Relaxed structures from a DFT study of these cases:
- a full inhibitor layer of (dimethylamino)trimethylsilane (bound by SiMe3(NMe2) + H* → SiC3H9* + C2H7N) on amorphous Al2O3 with 7.2 OH per nm²
- an inhibitor layer of (dimethylamino)trimethylsilane (bound by SiMe3(NMe2) + H* → SiC3H9* + C2H7N) on amorphous Al2O3 with 7.2 OH per nm²

They can include metastable forms and reference structures, such as a clean host or a free molecule. Learned potentials proposed many of the starting structures, and made any amorphous part.

A slab (Al36H14O61), relaxed in r2SCAN+rVV10 with the first 52 atoms held:
111
Lattice="10.3634 0 0 -0.0736 10.699 0 0 0 27.5" pbc="T T F"
H 0.559 4.656 6
H 9.607 0.713 6.199
H 5.632 10.403 6.731
O 0.467 5.129 6.829
O 9.748 10.666 6.761
H 9.216 6.821 7.071
O 5.081 10.394 7.52
H 5.85 3.325 7.611
H 1.074 0.032 7.696
O 8.667 6.339 7.703
O 9.895 2.857 7.856
O 7.309 9.059 7.923
O 7.394 1.112 8.008
O 5.21 2.731 8.013
O 2.407 3.369 8.13
Al 9.449 4.684 8.081
Al 1.776 5.05 8.104
O 2.843 6.349 8.106
Al 8.641 10.293 8.097
O 1.708 0.529 8.281
Al 1.059 2.227 8.485
Al 5.694 1.061 8.626
O 7.882 4.029 8.639
O 9.609 8.793 8.656
Al 8.473 2.212 8.85
Al 5.698 9.097 8.78
Al 8.071 7.672 8.858
O 3.776 9.044 9.201
Al 3.864 3.176 9.336
O 0.419 4.942 9.326
O 9.387 0.712 9.424
Al 3.141 7.388 9.432
O 4.031 1.361 9.509
O 6.329 7.542 9.528
Al 2.936 10.63 9.5
O 5.972 10.427 9.972
Al 6.879 4.149 10.114
O 0.801 2.328 10.245
O 5.134 4.168 10.174
Al 10.305 8.272 10.16
O 1.593 7.613 10.329
O 9.011 7.104 10.36
O 7.605 2.534 10.503
O 2.728 4.054 10.619
Al 0.226 0.58 10.739
O 4.096 6.629 10.674
Al 0.954 4.024 10.781
O 1.936 10.629 10.955
O 7.274 5.504 11.122
Al 5.875 6.843 11.183
O 9.971 9.604 11.252
Al 4.009 4.947 11.604
Al 5.877 10.121 11.641
Al 8.894 5.927 11.706
O 10.071 4.554 11.96
Al 8.004 1.816 12.093
Al 1.991 7.278 12.08
O 9.728 1.32 12.198
O 6.365 8.452 12.194
O 4.378 10.544 12.501
O 6.87 0.553 12.584
O 2.478 5.653 12.566
O 5.236 5.974 12.619
O 0.283 7.435 12.672
Al 2.544 10.401 12.687
O 4.49 3.603 12.809
Al 10.098 9.139 12.902
O 2.746 8.532 13.068
O 7.601 3.119 13.176
O 2.297 1.444 13.296
O 8.629 5.928 13.514
O 0.886 10.243 13.526
Al 0.368 1.228 13.715
Al 3.502 2.55 13.797
Al 6.01 3.341 13.811
Al 9.707 4.347 13.836
Al 7.071 8.515 13.872
Al 5.356 0.233 14.04
O 8.819 8.611 13.954
Al 2.261 5.395 14.297
Al 5.145 6.153 14.322
O 0.231 2.89 14.374
O 5.054 1.912 14.498
Al 9.955 7.05 14.458
O 0.562 5.526 14.555
H 1.603 3.335 14.812
O 2.574 3.713 14.8
O 6.5 7.151 14.803
O 6.615 9.988 14.793
O 9.394 0.851 14.916
O 6.038 4.726 14.933
O 3.501 6.552 14.883
Al 2.852 8.345 14.935
O 3.882 9.998 14.909
Al 7.655 5.63 15.1
O 0.992 8.054 15.177
O 8.649 4.153 15.352
Al 8.025 10.663 15.685
Al 9.235 2.507 15.786
O 8.861 6.757 15.945
H 3.901 10.065 15.88
H 0.857 8.341 16.089
O 7.605 1.598 16.313
H 8.566 7.602 16.347
O 3.033 8.595 16.691
O 8.425 9.418 16.83
H 7.101 1.83 17.093
O 10.098 2.416 17.278
H 3.089 7.845 17.282
H 0.274 3.142 17.584
H 8.961 9.653 17.589
